Relaxed structures: Pm-3m BaMoO3(100) on Fddd SrN6(011)

6 cells of BaMoO3(100) on 2 of SrN6(011), with [010] along [01-1]; the film is strained by +1.7% and +1.0% in the plane and −0.7% along its normal. The learned potential PET-MAD placed the film on the substrate, for up to three pairs of terminations. DFT then relaxed up to 6 Å on each side of the interface, with the rest of the substrate held and the rest of the film rigid, and the same atoms of each slab alone.

The interface (18 Ba, 18 Mo, 120 N, 54 O and 20 Sr atoms), relaxed in r2SCAN+rVV10:
230
Lattice="0 8.1949 0 -12.2098 0 0 0 0 44.8" pbc="T T F"
N -11.638 3.419 6.515
N -5.533 3.419 6.515
N -11.258 7.518 6.527
N -5.153 7.518 6.527
N -10.655 2.915 6.866
N -4.55 2.915 6.866
N -6.134 7.008 6.875
N -0.029 7.008 6.875
N -9.641 2.421 7.234
N -3.536 2.421 7.234
N -7.146 6.509 7.239
N -1.042 6.509 7.239
Sr -7.616 3.967 8.005
Sr -1.511 3.967 8.005
Sr -9.175 8.065 8.002
Sr -3.07 8.065 8.002
N -7.017 1.387 8.493
N -0.912 1.387 8.493
N -9.778 5.483 8.488
N -3.673 5.483 8.488
N -6.107 0.883 9.022
N -0.002 0.883 9.022
N -10.684 4.977 9.021
N -4.579 4.977 9.021
N -11.301 0.357 9.537
N -5.196 0.357 9.537
N -11.592 4.448 9.539
N -5.487 4.448 9.539
N -8.523 7.644 10.549
N -2.418 7.644 10.549
N -8.268 3.553 10.552
N -2.163 3.553 10.552
N -9.157 3.008 11.081
N -3.052 3.008 11.081
N -7.633 7.102 11.079
N -1.528 7.102 11.079
N -10.046 2.49 11.638
N -3.941 2.49 11.638
N -6.742 6.588 11.638
N -0.638 6.588 11.638
Sr -6.105 4.051 12.103
Sr 0 4.051 12.103
Sr -10.684 8.148 12.103
Sr -4.579 8.148 12.103
N -6.742 1.514 12.568
N -0.638 1.514 12.568
N -10.046 5.611 12.568
N -3.941 5.611 12.568
N -7.631 0.981 13.127
N -1.526 0.981 13.127
N -9.157 5.079 13.127
N -3.053 5.079 13.127
N -8.52 0.425 13.662
N -2.415 0.425 13.662
N -8.269 4.522 13.662
N -2.164 4.522 13.662
N -11.572 3.595 14.642
N -5.467 3.595 14.642
N -11.321 7.692 14.642
N -5.216 7.692 14.642
N -10.684 3.038 15.176
N -4.579 3.038 15.176
N -6.105 7.136 15.176
N 0 7.136 15.176
N -9.795 2.506 15.735
N -3.69 2.506 15.735
N -6.994 6.604 15.735
N -0.889 6.604 15.735
Sr -7.631 4.066 16.2
Sr -1.526 4.066 16.2
Sr -9.157 8.164 16.2
Sr -3.053 8.164 16.2
N -6.994 1.529 16.666
N -0.889 1.529 16.666
N -9.795 5.627 16.666
N -3.69 5.627 16.666
N -6.105 0.997 17.224
N 0 0.997 17.224
N -10.684 5.094 17.224
N -4.579 5.094 17.224
N -11.321 0.44 17.759
N -5.216 0.44 17.759
N -11.572 4.538 17.759
N -5.467 4.538 17.759
N -8.269 3.611 18.739
N -2.164 3.611 18.739
N -8.52 7.708 18.739
N -2.415 7.708 18.739
N -9.157 3.054 19.274
N -3.053 3.054 19.274
N -7.631 7.151 19.274
N -1.526 7.151 19.274
N -10.046 2.522 19.832
N -3.941 2.522 19.832
N -6.742 6.619 19.832
N -0.638 6.619 19.832
Sr -6.105 4.082 20.298
Sr 0 4.082 20.298
Sr -10.684 8.179 20.298
Sr -4.579 8.179 20.298
N -6.733 1.547 20.719
N -3.95 5.645 20.718
N -0.635 1.549 20.84
N -10.054 5.648 20.839
N -7.623 1.024 21.26
N -3.06 5.122 21.259
N -1.551 1.029 21.375
N -9.135 5.127 21.369
N -8.514 0.468 21.78
N -2.17 4.564 21.778
N -2.454 0.498 21.895
N -8.232 4.595 21.885
N -5.19 3.415 22.813
N -5.492 7.51 22.822
N -11.58 3.661 22.96
N -11.312 7.764 22.962
N -4.374 2.917 23.47
N -10.645 3.155 23.465
N -6.312 7.012 23.476
N -0.036 7.252 23.463
N -9.716 2.662 23.972
N -0.964 6.754 23.966
Sr -9.089 0.047 24.197
N -3.534 2.44 24.165
Sr -1.594 4.138 24.194
N -7.154 6.536 24.168
N -7.13 1.69 24.852
N -3.552 5.781 24.851
Sr -2.916 0.112 25.277
Sr -7.773 4.211 25.304
N -6.246 1.14 25.375
N -4.438 5.235 25.375
N -5.371 0.566 25.904
N -0.626 1.082 25.873
N -5.314 4.665 25.905
N -10.069 5.18 25.875
N -11.658 0.898 25.964
N -11.247 4.996 25.966
N -10.52 0.707 26.171
N -0.175 4.805 26.174
O -3.306 0.66 27.951
O -7.39 4.758 27.95
Mo -5.37 0.649 28.092
O -7.384 0.683 28.057
O -5.354 2.704 28.098
O -9.469 2.766 28.103
Mo -5.322 4.747 28.092
O -3.311 4.78 28.058
O -5.34 6.801 28.099
O -1.228 6.863 28.105
Mo -9.47 0.709 28.157
Mo -1.193 0.732 28.168
O -1.233 2.754 28.175
Mo -9.506 4.83 28.169
Mo -1.226 4.806 28.158
O -9.464 6.852 28.175
O -11.468 0.709 28.442
O -11.439 4.807 28.445
Ba -7.379 2.734 29.964
Ba -3.325 2.723 29.967
Ba -7.371 6.82 29.965
Ba -3.317 6.832 29.965
O -9.324 0.704 30.141
O -5.329 0.67 30.11
O -1.413 0.677 30.146
Ba -11.443 2.752 30.122
O -9.283 4.775 30.147
O -5.367 4.768 30.11
O -1.373 4.801 30.142
Ba -11.463 6.851 30.123
O -11.455 0.689 32.106
Mo -9.395 0.687 32.11
O -7.367 0.681 32.115
Mo -5.348 0.68 32.094
O -3.332 0.684 32.134
Mo -1.31 0.688 32.114
O -9.396 2.736 32.121
O -5.349 2.729 32.097
O -1.299 2.736 32.112
O -11.451 4.787 32.106
Mo -9.385 4.785 32.114
O -7.364 4.781 32.134
Mo -5.348 4.777 32.094
O -3.328 4.779 32.116
Mo -1.301 4.785 32.111
O -9.397 6.833 32.112
O -5.347 6.826 32.096
O -1.3 6.833 32.122
O -9.416 0.686 34.079
O -5.346 0.686 34.079
O -1.276 0.686 34.079
Ba -11.456 2.731 34.062
Ba -7.386 2.731 34.062
Ba -3.316 2.731 34.062
O -9.416 4.783 34.079
O -5.346 4.783 34.079
O -1.276 4.783 34.079
Ba -11.456 6.828 34.062
Ba -7.386 6.828 34.062
Ba -3.316 6.828 34.062
O -11.451 0.683 36.109
Mo -9.418 0.683 36.096
O -7.381 0.683 36.109
Mo -5.348 0.683 36.096
O -3.311 0.683 36.109
Mo -1.278 0.683 36.096
O -9.415 2.731 36.112
O -5.345 2.731 36.112
O -1.275 2.731 36.112
O -11.451 4.781 36.109
Mo -9.418 4.781 36.096
O -7.381 4.781 36.109
Mo -5.348 4.781 36.096
O -3.311 4.781 36.109
Mo -1.278 4.781 36.096
O -9.415 6.829 36.112
O -5.345 6.829 36.112
O -1.275 6.829 36.112
Ba -11.451 2.731 37.974
Ba -7.381 2.731 37.974
Ba -3.311 2.731 37.974
Ba -11.451 6.829 37.974
Ba -7.381 6.829 37.974
Ba -3.311 6.829 37.974
O -9.417 0.681 38.082
O -5.347 0.681 38.082
O -1.277 0.681 38.082
O -9.417 4.779 38.082
O -5.347 4.779 38.082
O -1.277 4.779 38.082

The strained slab of Pm-3m BaMoO3(100) alone (18 Ba, 18 Mo and 54 O atoms), relaxed in r2SCAN+rVV10:
90
Lattice="0 8.1949 0 -12.2098 0 0 0 0 23.04" pbc="T T F"
O -11.459 0.652 6.545
O -7.389 0.651 6.545
O -3.319 0.652 6.544
O -11.458 4.749 6.544
O -7.389 4.749 6.544
O -3.319 4.749 6.544
Mo -9.424 0.65 6.618
Mo -5.354 0.651 6.618
Mo -1.284 0.651 6.618
O -9.424 2.701 6.56
O -5.354 2.702 6.559
O -1.284 2.701 6.559
Mo -9.424 4.748 6.618
Mo -5.354 4.748 6.618
Mo -1.284 4.749 6.618
O -9.424 6.8 6.559
O -5.354 6.799 6.559
O -1.284 6.799 6.559
Ba -11.46 2.7 8.448
Ba -7.389 2.7 8.449
Ba -3.319 2.7 8.448
Ba -11.46 6.798 8.449
Ba -7.39 6.797 8.449
Ba -3.319 6.798 8.448
O -9.423 0.653 8.556
O -5.354 0.653 8.556
O -1.284 0.653 8.556
O -1.283 4.75 8.556
O -9.424 4.75 8.556
O -5.354 4.75 8.556
O -11.459 0.652 10.538
Mo -9.424 0.652 10.546
O -7.388 0.652 10.538
Mo -5.354 0.652 10.546
O -3.318 0.652 10.538
Mo -1.284 0.652 10.546
O -9.424 2.701 10.537
O -5.354 2.701 10.537
O -1.284 2.701 10.537
O -11.459 4.75 10.538
Mo -9.424 4.75 10.546
O -7.388 4.75 10.538
Mo -5.354 4.75 10.546
O -3.318 4.75 10.538
Mo -1.284 4.75 10.546
O -9.424 6.799 10.537
O -5.354 6.799 10.537
O -1.284 6.799 10.537
O -9.422 0.654 12.511
O -5.352 0.654 12.511
O -1.282 0.654 12.511
Ba -11.461 2.699 12.494
Ba -7.391 2.699 12.494
Ba -3.321 2.699 12.494
O -9.422 4.751 12.511
O -5.352 4.751 12.511
O -1.282 4.751 12.511
Ba -11.461 6.796 12.494
Ba -7.391 6.796 12.494
Ba -3.321 6.796 12.494
O -11.457 0.651 14.54
Mo -9.423 0.651 14.528
O -7.387 0.651 14.54
Mo -5.353 0.651 14.528
O -3.317 0.651 14.54
Mo -1.283 0.651 14.528
O -9.421 2.699 14.544
O -5.351 2.699 14.544
O -1.281 2.699 14.544
O -11.457 4.749 14.54
Mo -9.423 4.749 14.528
O -7.387 4.749 14.54
Mo -5.353 4.749 14.528
O -3.317 4.749 14.54
Mo -1.283 4.749 14.528
O -9.421 6.797 14.544
O -5.351 6.797 14.544
O -1.281 6.797 14.544
Ba -11.456 2.699 16.406
Ba -7.387 2.699 16.406
Ba -3.317 2.699 16.406
Ba -11.456 6.797 16.406
Ba -7.387 6.797 16.406
Ba -3.317 6.797 16.406
O -9.423 0.649 16.514
O -5.353 0.649 16.514
O -1.283 0.649 16.514
O -9.423 4.747 16.514
O -5.353 4.747 16.514
O -1.283 4.747 16.514

The interface (18 Ba, 18 Mo, 120 N, 54 O and 20 Sr atoms), relaxed in r2SCAN+rVV10:
230
Lattice="0 8.1949 0 -12.2098 0 0 0 0 46.08" pbc="T T F"
N -11.638 3.419 7.063
N -5.533 3.419 7.063
N -11.258 7.518 7.075
N -5.153 7.518 7.075
N -10.655 2.915 7.413
N -4.55 2.915 7.413
N -6.134 7.008 7.423
N -0.029 7.008 7.423
N -9.641 2.421 7.782
N -3.536 2.421 7.782
N -7.146 6.509 7.786
N -1.042 6.509 7.786
Sr -7.616 3.967 8.552
Sr -1.511 3.967 8.552
Sr -9.175 8.065 8.55
Sr -3.07 8.065 8.55
N -7.017 1.387 9.041
N -0.912 1.387 9.041
N -9.778 5.483 9.035
N -3.673 5.483 9.035
N -6.107 0.883 9.57
N -0.002 0.883 9.57
N -10.684 4.977 9.569
N -4.579 4.977 9.569
N -11.301 0.357 10.085
N -5.196 0.357 10.085
N -11.592 4.448 10.087
N -5.487 4.448 10.087
N -8.268 3.553 11.1
N -2.163 3.553 11.1
N -8.523 7.644 11.097
N -2.418 7.644 11.097
N -9.157 3.008 11.629
N -3.052 3.008 11.629
N -7.633 7.102 11.627
N -1.528 7.102 11.627
N -10.046 2.49 12.186
N -3.941 2.49 12.186
N -6.742 6.588 12.186
N -0.638 6.588 12.186
Sr -6.105 4.051 12.651
Sr 0 4.051 12.651
Sr -10.684 8.148 12.651
Sr -4.579 8.148 12.651
N -6.742 1.514 13.116
N -0.638 1.514 13.116
N -10.046 5.611 13.116
N -3.941 5.611 13.116
N -7.631 0.981 13.675
N -1.526 0.981 13.675
N -9.157 5.079 13.675
N -3.053 5.079 13.675
N -8.52 0.425 14.209
N -2.415 0.425 14.209
N -8.269 4.522 14.209
N -2.164 4.522 14.209
N -11.572 3.595 15.19
N -5.467 3.595 15.19
N -11.321 7.692 15.19
N -5.216 7.692 15.19
N -10.684 3.038 15.724
N -4.579 3.038 15.724
N -6.105 7.136 15.724
N 0 7.136 15.724
N -9.795 2.506 16.283
N -3.69 2.506 16.283
N -6.994 6.604 16.283
N -0.889 6.604 16.283
Sr -7.631 4.066 16.748
Sr -1.526 4.066 16.748
Sr -9.157 8.164 16.748
Sr -3.053 8.164 16.748
N -6.994 1.529 17.214
N -0.889 1.529 17.214
N -9.795 5.627 17.214
N -3.69 5.627 17.214
N -6.105 0.997 17.772
N 0 0.997 17.772
N -10.684 5.094 17.772
N -4.579 5.094 17.772
N -11.321 0.44 18.307
N -5.216 0.44 18.307
N -11.572 4.538 18.307
N -5.467 4.538 18.307
N -8.269 3.611 19.287
N -2.164 3.611 19.287
N -8.52 7.708 19.287
N -2.415 7.708 19.287
N -9.157 3.054 19.822
N -3.053 3.054 19.822
N -7.631 7.151 19.822
N -1.526 7.151 19.822
N -10.046 2.522 20.38
N -3.941 2.522 20.38
N -6.742 6.619 20.38
N -0.638 6.619 20.38
Sr -6.105 4.082 20.846
Sr 0 4.082 20.846
Sr -10.684 8.179 20.846
Sr -4.579 8.179 20.846
N -6.738 1.542 21.316
N -0.65 1.54 21.348
N -10.034 5.638 21.349
N -3.947 5.641 21.319
N -7.628 1.014 21.863
N -1.556 1.061 21.918
N -3.056 5.113 21.864
N -9.127 5.16 21.919
N -8.519 0.466 22.396
N -2.163 4.567 22.395
N -2.465 0.572 22.477
N -8.217 4.672 22.478
N -11.583 3.65 23.453
N -5.501 3.626 23.473
N -11.309 7.75 23.453
N -5.185 7.731 23.475
N -10.615 3.193 23.94
N -0.066 7.292 23.943
N -4.586 3.142 24.024
N -6.097 7.243 24.029
N -9.655 2.734 24.432
N -1.025 6.832 24.438
N -3.673 2.671 24.597
N -7.007 6.768 24.603
Sr -9.158 0.102 24.87
Sr -1.525 4.201 24.87
Sr -3.087 0.138 25.055
Sr -7.594 4.233 25.054
N -7.258 1.657 25.926
N -3.43 5.758 25.917
N -1.068 1.728 25.972
N -9.614 5.82 25.979
N -6.258 1.085 26.197
N -12.148 1.385 26.155
N -4.424 5.178 26.191
N -10.744 5.476 26.16
N -11.055 1.057 26.369
N -11.836 5.146 26.372
N -5.277 0.524 26.489
N -5.401 4.611 26.488
O -7.401 0.034 29
O -3.221 0.037 28.988
Ba -9.402 2.067 29.037
Ba -5.302 2.163 29.028
O -7.416 4.134 28.99
O -3.236 4.132 28.997
Ba -1.233 6.165 29.036
Ba -5.334 6.261 29.027
Ba -1.247 2.077 29.083
O -11.389 4.084 29.051
Ba -9.388 6.173 29.084
O -11.452 8.179 29.051
Mo -11.427 0.022 31.002
O -9.392 0.038 30.997
Mo -7.352 0.05 30.972
Mo -3.28 0.039 30.97
O -1.248 0.028 31.009
O -5.316 0.054 30.95
O -11.422 2.07 31.009
O -7.351 2.091 30.976
O -3.283 2.093 30.982
Mo -11.418 4.12 31.002
O -9.386 4.125 31.012
Mo -7.355 4.136 30.971
Mo -3.283 4.147 30.971
O -1.243 4.136 30.995
O -5.318 4.152 30.95
O -11.423 6.167 31.01
O -7.351 6.19 30.983
O -3.283 6.189 30.975
O -11.421 0.034 33.024
O -7.343 0.044 33.011
O -3.294 0.039 33.01
Ba -9.381 2.084 33.018
Ba -5.315 2.09 33.008
Ba -1.254 2.086 33.021
O -11.424 4.131 33.024
O -7.34 4.136 33.01
O -3.291 4.141 33.011
Ba -9.38 6.183 33.021
Ba -5.318 6.187 33.008
Ba -1.253 6.182 33.018
Mo -11.423 0.038 34.979
O -9.387 0.039 34.985
Mo -7.353 0.038 34.979
O -5.317 0.039 34.985
Mo -3.283 0.038 34.979
O -1.247 0.039 34.985
O -11.419 2.086 34.986
O -7.349 2.086 34.986
O -3.279 2.086 34.986
Mo -11.423 4.136 34.979
O -9.387 4.137 34.985
Mo -7.353 4.136 34.979
O -5.317 4.137 34.985
Mo -3.283 4.136 34.979
O -1.247 4.137 34.985
O -11.419 6.184 34.986
O -7.349 6.184 34.986
O -3.279 6.184 34.986
O -11.419 0.036 36.982
O -7.349 0.036 36.982
O -3.279 0.036 36.982
O -11.419 4.133 36.982
O -7.349 4.133 36.982
O -3.279 4.133 36.982
Ba -9.39 2.088 37.063
Ba -5.321 2.088 37.063
Ba -1.25 2.088 37.063
Ba -9.39 6.186 37.063
Ba -5.321 6.186 37.063
Ba -1.25 6.186 37.063
Mo -11.424 0.047 38.9
Mo -7.354 0.047 38.9
Mo -3.284 0.047 38.9
Mo -11.424 4.144 38.9
Mo -7.354 4.144 38.9
Mo -3.284 4.144 38.9
O -9.386 0.04 38.987
O -5.316 0.04 38.987
O -1.246 0.04 38.987
O -11.421 2.081 38.983
O -7.351 2.081 38.983
O -3.281 2.081 38.983
O -9.386 4.137 38.987
O -5.316 4.137 38.987
O -1.246 4.137 38.987
O -11.421 6.178 38.983
O -7.351 6.178 38.983
O -3.281 6.178 38.983

The strained slab of Pm-3m BaMoO3(100) alone (18 Ba, 18 Mo and 54 O atoms), relaxed in r2SCAN+rVV10:
90
Lattice="0 8.1949 0 -12.2098 0 0 0 0 23.04" pbc="T T F"
O -11.421 0.043 6.51
O -7.351 0.043 6.51
O -3.281 0.044 6.51
O -11.421 4.141 6.51
O -7.351 4.141 6.51
O -3.281 4.14 6.51
Ba -9.387 2.092 6.629
Ba -5.316 2.092 6.629
Ba -1.247 2.092 6.629
Ba -9.386 6.189 6.629
Ba -5.317 6.19 6.629
Ba -1.246 6.19 6.629
Mo -11.421 0.044 8.508
O -9.386 0.044 8.507
Mo -7.351 0.044 8.508
O -5.316 0.043 8.507
Mo -3.281 0.044 8.508
O -1.246 0.043 8.507
O -11.421 2.092 8.512
O -7.351 2.092 8.512
O -3.281 2.092 8.513
Mo -11.421 4.141 8.508
O -9.386 4.141 8.507
Mo -7.351 4.141 8.508
O -5.316 4.141 8.507
Mo -3.281 4.141 8.508
O -1.246 4.141 8.506
O -11.421 6.19 8.512
O -7.351 6.19 8.513
O -3.281 6.19 8.512
O -11.421 0.044 10.541
O -7.351 0.044 10.541
O -3.281 0.043 10.541
O -11.421 4.141 10.541
O -7.351 4.141 10.541
O -3.281 4.141 10.541
Ba -9.386 2.093 10.551
Ba -5.316 2.092 10.551
Ba -1.246 2.092 10.551
Ba -9.386 6.19 10.551
Ba -5.316 6.19 10.551
Ba -1.246 6.19 10.551
Mo -11.422 0.044 12.504
O -9.386 0.045 12.51
Mo -7.352 0.044 12.504
O -5.316 0.045 12.51
Mo -3.282 0.044 12.504
O -1.246 0.045 12.51
O -11.418 2.092 12.511
O -7.348 2.092 12.511
O -3.278 2.092 12.511
Mo -11.422 4.141 12.504
O -9.386 4.143 12.51
Mo -7.352 4.141 12.504
O -5.316 4.143 12.51
Mo -3.282 4.141 12.504
O -1.246 4.143 12.51
O -11.418 6.189 12.511
O -7.348 6.189 12.511
O -3.278 6.189 12.511
O -11.418 0.041 14.507
O -7.348 0.041 14.507
O -3.278 0.041 14.507
O -11.418 4.139 14.507
O -7.348 4.139 14.507
O -3.278 4.139 14.507
Ba -9.389 2.094 14.588
Ba -5.319 2.094 14.588
Ba -1.249 2.094 14.588
Ba -9.389 6.191 14.588
Ba -5.319 6.191 14.588
Ba -1.249 6.191 14.588
Mo -11.423 0.053 16.425
Mo -7.353 0.053 16.425
Mo -3.283 0.053 16.425
Mo -11.423 4.15 16.425
Mo -7.353 4.15 16.425
Mo -3.283 4.15 16.425
O -9.384 0.045 16.512
O -5.315 0.045 16.512
O -1.245 0.045 16.512
O -11.42 2.087 16.508
O -7.35 2.087 16.508
O -3.28 2.087 16.508
O -9.384 4.143 16.512
O -5.315 4.143 16.512
O -1.245 4.143 16.512
O -11.42 6.184 16.508
O -7.35 6.184 16.508
O -3.28 6.184 16.508
